Relaxed structures: IrSc on amorphous SiO2

The learned potential PET-MAD made the oxide and the electrode by melting and quenching. DFT then relaxed the atoms toward forces of 0.1 eV/Å.

A periodic stack of oxide and electrode (Ir31O68Sc31Si34), relaxed in r2SCAN:
164
Lattice="10.5 0 0 0 10.5 0 0 0 24.2452" pbc="T T T"
Si 6.839 4.795 0.139
Si 4.046 5.903 0.083
O 3.184 4.569 0.45
Si 4.146 0.221 0.483
O 5.56 5.656 0.538
O 5.56 9.88 0.588
O 9.508 2.881 0.778
Si 0.525 7.096 0.759
O 9.407 7.163 0.849
O 2.918 9.738 0.803
O 8.106 10.446 0.756
O 3.5 7.15 0.916
O 0.869 5.535 1.001
O 7.897 4.93 1.362
O 4.072 1.513 1.461
Si 1.982 4.507 1.545
O 1.334 3.023 1.715
Si 2.839 8.39 1.687
Si 8.535 6.303 1.923
O 1.27 8.014 1.879
O 10.095 0.851 2.25
Si 10.344 2.484 2.157
Si 8.589 0.235 2.286
O 7.253 7.224 2.341
O 7.669 1.35 3.006
Si 4.356 2.021 2.953
O 2.559 4.974 3
O 3.699 8.722 2.984
O 5.664 3.017 3.1
O 9.536 6.092 3.174
O 8.409 9.401 3.187
O 9.987 3.042 3.638
Si 7.407 8.195 3.604
O 5.098 0.826 3.833
O 3.125 2.59 3.812
Si 6.472 1.836 3.949
O 6.021 8.675 4.295
Si 2.715 4.094 4.354
Si 4.351 8.42 4.422
Si 9.479 6.378 4.788
O 4.056 6.882 4.78
O 8.098 7.357 4.835
O 1.325 3.974 5.172
Si 10.23 3.371 5.322
O 9.277 4.853 5.409
O 6.641 1.937 5.516
O 3.73 4.544 5.544
O 0.133 7.127 5.547
O 3.75 9.438 5.491
Sc 4.643 0.759 6.181
Si 4.04 6.132 6.291
Sc 7.119 8.485 6.528
Sc 0.407 0.209 6.694
Sc 7.587 1.399 7.322
Sc 2.192 3.587 7.324
Ir 10.119 2.48 7.474
Sc 3.408 8.735 7.492
Sc 8.983 4.788 7.595
Sc 0.275 7.373 7.597
Ir 5.51 6.975 7.845
Ir 2.795 0.834 8.005
Ir 8.875 9.638 8.1
Sc 5.796 4.386 8.151
Ir 2.775 6.198 8.23
Ir 5.7 10.104 8.193
Ir 8.046 7.065 8.486
Ir 4.772 2.178 8.914
Ir 1.038 9.619 8.9
Ir 0.695 4.915 9.145
Ir 7.805 3.083 9.256
Ir 3.32 4.136 9.886
Sc 1.754 2.049 10.098
Sc 9.299 0.632 10.161
Ir 6.496 0.981 10.436
Sc 4.793 6.462 10.414
Sc 1.595 7.456 10.437
Sc 7.055 8.825 10.373
Ir 9.666 8.394 10.515
Sc 4.022 9.924 10.481
Ir 9.878 3.21 10.615
Sc 8.445 5.626 10.617
Ir 5.889 4.034 10.786
Sc 4.476 2.026 11.964
Sc 1.248 4.654 11.994
Ir 5.232 8.162 12.335
Sc 7.641 2.642 12.416
Ir 3.873 4.492 12.52
Ir 2.503 8.98 12.49
Ir 1.994 0.879 12.571
Ir 8.12 7.467 12.607
Ir 0.321 7.195 12.718
Ir 10.371 2.064 12.892
Ir 6.64 10.476 12.924
Ir 9.192 4.791 13.021
Sc 9.449 9.851 13.035
Sc 6.362 5.561 13.166
Sc 3.376 6.73 13.625
Sc 4.3 10.188 14.188
Ir 5.336 2.196 14.392
Sc 2.675 2.776 14.358
Ir 1.363 5.282 14.636
Sc 6.901 8.447 14.671
Sc 1.269 8.551 14.811
Sc 9.333 6.589 14.94
Ir 7.321 3.918 14.998
Sc 7.622 1.08 15.058
Sc 9.991 3.449 15.118
Ir 4.584 4.612 15.163
Ir 9.31 9.185 15.536
Ir 4.609 7.56 15.719
Sc 2.761 5.846 16.681
Sc 6.288 5.777 16.651
O 7.788 9.821 18.248
O 9.762 1.067 18.498
O 2.088 1.373 18.645
O 7.057 6.901 18.726
O 7.372 2.025 18.882
O 4.806 2.221 18.931
O 1.871 5.565 18.895
Si 8.274 0.687 19.068
Si 7.375 8.483 19.123
Si 0.577 1.641 19.239
O 6.246 4.49 19.213
O 0.429 3.276 19.396
Si 3.385 1.803 19.573
Si 6.158 2.867 19.551
Si 1.649 4.2 19.902
Si 6.873 5.794 19.997
O 2.886 3.219 20.243
O 6.317 9.126 20.239
Si 1.942 6.534 20.303
O 3.47 7.009 20.313
O 8.531 8.331 20.32
O 3.702 0.602 20.609
O 8.201 0.362 20.687
O 0.537 0.973 20.688
O 8.256 5.266 20.674
O 1.019 7.753 20.805
O 5.905 6.561 21.053
O 6.179 2.792 21.192
O 1.509 5.208 21.184
Si 7.65 9.408 21.228
Si 4.495 7.237 21.547
O 4.318 8.811 21.992
Si 3.538 10.253 21.97
Si 0.562 0.319 22.139
Si 8.892 5.416 22.188
Si 0.178 7.965 22.201
O 9.521 6.872 22.256
O 10.084 9.503 22.28
O 1.969 10.045 22.272
Si 6.819 2.406 22.631
O 8.417 2.417 22.57
O 9.963 4.295 22.747
O 4.004 6.287 22.761
O 7.37 9.112 22.799
O 6.479 0.901 23.016
O 0.287 1.573 23.145
O 7.575 5.429 23.106
O 3.979 0.707 23.202
Si 9.73 2.803 23.413
O 1.028 7.641 23.552
O 6.355 3.324 23.894
Si 6.903 10.174 23.959

A periodic stack of oxide and electrode (Ir31O68Sc31Si34), relaxed in r2SCAN:
164
Lattice="10.5 0 0 0 10.5 0 0 0 26.0793" pbc="T T T"
O 2.241 6.878 0.027
O 6.637 6.981 0.215
O 5.146 4.815 0.482
Si 3.336 7.935 0.561
Si 5.054 3.261 0.912
O 6.575 2.715 1.009
O 9.257 3.367 1.006
Si 0.145 4.217 1.113
Si 5.68 6.163 1.208
O 7.112 9.442 1.153
O 1.496 3.345 1.343
O 4.405 7.126 1.477
O 2.673 9.075 1.475
Si 8.003 2.678 1.788
O 8.395 1.133 2.004
O 2.404 1.098 2.217
O 4.104 3.158 2.232
Si 2.545 2.688 2.388
O 10.475 5.189 2.393
Si 7.937 10.127 2.358
O 6.539 5.741 2.524
O 9.249 9.216 2.592
Si 2.524 10.072 2.716
O 7.715 3.436 3.198
O 1.189 9.665 3.505
Si 7.25 4.898 3.723
O 3.776 9.972 3.741
O 7.031 10.192 3.693
Si 10.316 8.89 3.756
O 2.154 3.168 3.881
Si 10.198 5.769 3.867
O 0.081 7.323 3.857
O 8.621 5.607 4.253
O 4.802 7.042 4.59
O 6.125 4.744 4.905
O 10.479 1.521 4.952
O 0.728 5.098 4.95
Si 2.015 4.136 5.155
O 9.722 9.411 5.169
Si 6.761 10.321 5.28
Si 3.884 10.377 5.31
Si 4.868 5.624 5.426
O 5.34 0.602 5.524
O 3.434 4.868 5.477
O 2.593 0.77 5.663
Si 9.601 0.388 5.804
Si 5.152 7.944 5.931
O 6.53 8.798 5.858
O 8.007 0.615 5.986
Si 1.232 1.54 6.064
O 3.943 8.998 6.196
O 1.666 3.098 6.411
O 5.23 6.52 6.838
O 0.242 0.555 7.025
Sc 10.445 6.172 8.632
Sc 2.557 3.289 8.741
Sc 1.071 10.322 8.881
Sc 5.885 5.906 9.063
Sc 5.031 1.026 9.174
Ir 8.297 6.147 10.04
Ir 10.453 8.245 10.123
Ir 9.506 0.412 10.239
Ir 5.74 3.428 10.255
Sc 8.857 3.578 10.345
Ir 1.286 4.819 10.267
Sc 2.624 7.766 10.312
Ir 3.799 5.314 10.396
Ir 7.118 1.143 10.542
Ir 1.082 2.097 10.515
Ir 3.028 0.202 10.593
Sc 7.692 8.764 10.7
Ir 5.306 7.523 11.323
Sc 3.511 2.835 11.609
Sc 10.154 6.262 12.007
Sc 0.871 9.71 12.019
Sc 5.3 0.004 12.097
Sc 6.851 5.527 12.121
Sc 9.227 1.345 12.522
Ir 0.653 3.715 12.526
Ir 6.835 2.775 12.571
Ir 3.278 8.703 12.774
Sc 3.21 5.969 12.881
Ir 9.047 8.587 12.96
Ir 8.798 4.042 13.456
Ir 4.825 2.317 13.916
Sc 6.153 7.951 13.947
Ir 2.667 3.529 14.064
Sc 2.441 0.558 14.318
Ir 8.433 6.456 14.408
Sc 0.941 7.866 14.528
Ir 10.211 10.473 14.588
Ir 0.538 5.269 14.767
Ir 4.971 10.183 14.813
Sc 0.028 2.577 15.012
Sc 7.307 1.057 15.097
Sc 6.433 4.312 15.29
Ir 3.453 8.061 15.297
Ir 8.205 9.001 15.502
Sc 3.243 5.159 15.99
Ir 8.872 4.408 16.263
Sc 4.523 1.865 16.426
Ir 6.752 6.738 16.525
Ir 1.61 1.385 16.704
Sc 9.494 7.185 16.99
Ir 1.631 6.733 17.051
Sc 6.101 9.352 17.086
Sc 9.589 0.242 17.17
Ir 7.151 2.556 17.27
Sc 2.203 9.366 17.291
Sc 0.608 4.269 17.518
Ir 4.383 7.294 17.543
Ir 5.195 4.812 17.822
Ir 3.009 3.166 17.977
O 0.009 9.011 18.174
Sc 7.574 5.202 18.43
Sc 5.371 2.647 19.237
Sc 3.082 6.006 19.217
Si 9.987 6.115 19.52
Si 0.386 8.678 19.701
O 0.208 4.542 19.8
O 0.539 1.794 19.889
O 1.644 9.749 20.019
O 0.62 7.149 20.281
Si 0.045 3.162 20.631
O 9.614 9.148 20.611
Si 1.419 0.697 20.729
O 8.613 5.899 20.7
O 8.983 2.937 20.935
O 2.721 1.496 21.32
O 6.422 2.498 21.348
O 3.547 6.644 21.482
O 6.383 7.195 21.604
O 8.26 0.446 21.748
Si 7.983 1.998 21.748
Si 9.582 10.03 21.941
O 0.462 0.377 22.036
O 0.89 3.27 22.032
O 3.364 4.092 22
Si 7.645 6.194 21.953
Si 2.413 2.784 22.284
Si 4.917 7.276 22.261
O 6.84 4.879 22.476
Si 6.477 3.377 22.808
Si 3.342 5.53 22.752
O 4.646 8.763 22.815
O 8.461 6.766 23.232
O 7.818 2.573 23.283
O 9.43 9.207 23.291
O 4.678 6.153 23.475
O 5.225 3.091 23.739
O 2.736 2.307 23.8
O 2.133 5.505 23.811
O 4.653 0.489 24.146
Si 9.357 7.815 24.069
O 0.333 7.237 24.315
Si 4.92 9.408 24.277
Si 4.207 2.007 24.4
O 6.45 9.126 24.718
Si 1.273 6.158 25.035
O 3.978 8.705 25.377
O 8.749 8.167 25.524
O 0.383 5.054 25.823
O 4.229 2.337 25.962
Si 7.23 8.443 25.964

A periodic stack of oxide and electrode (Ir31O68Sc31Si34), relaxed in r2SCAN:
164
Lattice="10.5 0 0 0 10.5 0 0 0 27.2214" pbc="T T T"
O 5.018 2.096 0.139
O 8.103 9.059 0.806
Si 9.516 8.268 0.93
O 2.923 0.953 1.149
Si 6.591 9.509 1.1
Si 5.598 1.938 1.632
O 6.39 0.531 1.735
O 10.443 9.339 1.672
O 9.73 6.901 1.825
O 6.139 8.375 2.139
O 6.234 3.353 2.211
O 0.829 1.07 2.43
O 1.844 6.684 2.481
O 3.998 5.011 2.612
Si 2.437 1.399 2.679
O 4.288 2.226 2.717
Si 0.295 6.326 2.929
Si 10.397 10.375 2.882
Si 4.892 3.761 3.111
O 0.21 4.716 3.116
Si 3.194 6.281 3.298
O 8.928 0.43 3.387
O 2.027 2.834 3.443
O 4.254 7.472 3.527
Si 5.78 7.994 3.635
O 2.946 0.258 3.775
Si 0.67 3.492 4.088
O 0.5 9.648 4.2
O 9.807 2.653 4.391
O 6.763 6.899 4.371
O 10.446 6.934 4.399
O 5.967 9.334 4.541
Si 8.86 1.381 4.724
O 5.181 3.955 4.672
O 2.669 5.932 4.768
O 7.308 1.768 5.123
Si 3.284 0.2 5.352
O 4.431 1.378 5.504
O 1.187 3.952 5.572
Si 0.378 10.015 5.761
O 9.615 0.554 5.955
Si 7.087 6.74 5.977
Si 10.278 7.066 5.998
Si 5.966 1.571 6.066
Si 2.134 5.161 6.074
Si 5.637 9.317 6.145
O 3.997 9.41 6.096
O 1.83 0.215 6.198
Si 5.117 4.325 6.256
O 8.698 6.642 6.315
O 6.256 5.449 6.52
O 0.062 8.599 6.495
O 3.586 4.673 6.724
O 6.36 8.002 6.746
O 1.01 6.212 6.79
O 6.24 0.164 6.852
O 5.738 2.942 6.983
Sc 2.363 0.089 8.942
Sc 5.556 2.915 9.317
Sc 1.347 7.173 9.301
Sc 9.408 1.013 9.35
Sc 8.857 5.24 9.489
Sc 5.136 6.519 9.751
Ir 2.944 3.812 10.065
Ir 0.491 9.578 10.377
Sc 5.706 9.765 10.36
Ir 1.252 1.873 10.473
Ir 3.914 1.383 10.61
Ir 3.264 8.692 10.585
Ir 6.749 4.721 10.749
Ir 9.659 7.374 10.695
Ir 9.252 3.079 10.785
Ir 8.432 9.614 10.899
Ir 2.946 6.145 10.981
Ir 6.973 1.446 11.052
Ir 6.982 7.418 11.229
Sc 0.866 4.256 11.95
Sc 4.433 3.968 12.122
Sc 2.172 0.113 12.181
Ir 9.01 5.513 12.424
Sc 1.253 7.576 12.549
Sc 9.589 0.75 12.647
Sc 7.474 3.25 12.761
Sc 5.093 1.044 13.086
Sc 4.788 8.079 13.061
Ir 6.176 5.755 13.165
Ir 6.968 9.903 13.238
Sc 8.759 8.003 13.376
Ir 3.252 5.85 13.627
Ir 9.831 3.154 14.165
Ir 0.233 5.802 14.415
Ir 2.914 9.585 14.448
Ir 0.37 9.286 14.487
Ir 5.371 3.294 14.575
Sc 7.909 5.064 14.98
Sc 2.346 3.914 15.152
Ir 6.899 7.796 15.239
Sc 7.642 1.754 15.328
Ir 3.626 1.357 15.418
Sc 0.624 1.149 15.559
Sc 2.322 7.311 15.624
Sc 5.098 5.827 15.739
Sc 5.449 9.91 15.685
Ir 8.469 9.846 15.882
Sc 9.661 7.328 16.418
Sc 9.884 3.755 16.896
Ir 1.094 5.525 17.148
Ir 1.984 2.735 17.344
Sc 4.931 2.685 17.27
Ir 7.558 5.937 17.335
Sc 2.837 10.242 17.394
Ir 7.486 3.27 17.466
Ir 4.4 7.85 17.487
Ir 0.361 9.43 17.474
Ir 3.532 4.934 17.65
Sc 7.014 8.53 17.946
Sc 8.658 0.787 18.074
Sc 2.137 7.285 18.704
Sc 5.591 5.615 18.854
O 7.714 10.136 19.492
Si 0.352 9.598 19.723
O 0.222 0.665 20.354
O 7.018 7.967 20.497
O 1.818 9.088 20.53
O 9.668 8.851 20.723
Si 8.098 9.247 20.765
O 2.709 6.788 21.01
O 5.233 6.113 21.08
O 4.449 8.654 21.348
Si 5.749 7.663 21.457
Si 2.836 8.375 21.521
O 0.967 2.842 21.596
O 3.241 4.258 21.664
Si 0.49 1.303 21.785
Si 3.757 5.764 21.753
O 7.669 9.75 22.28
Si 1.903 3.799 22.476
O 1.536 0.482 22.8
O 9.779 1.132 22.923
O 1.115 5.147 22.965
O 6.282 7.708 22.988
O 2.501 8.382 23.112
O 3.946 6.251 23.296
Si 7.055 9.011 23.591
O 2.375 3.046 23.831
Si 0.366 0.449 23.971
Si 3.186 7.381 24.205
O 10.103 6.718 24.43
O 5.975 9.91 24.424
Si 0.839 5.667 24.488
O 8.181 8.508 24.639
O 0.075 9.477 24.569
Si 9.709 8.179 25.044
O 2.084 6.559 25.054
O 0.649 1.528 25.166
Si 1.55 2.889 25.218
O 4.115 8.225 25.215
O 0.711 4.297 25.396
Si 4.897 9.595 25.605
O 3.818 0.292 25.876
O 2.626 2.662 26.398
O 9.939 7.983 26.633
Si 3.552 1.471 26.971
O 5.703 9.39 26.992
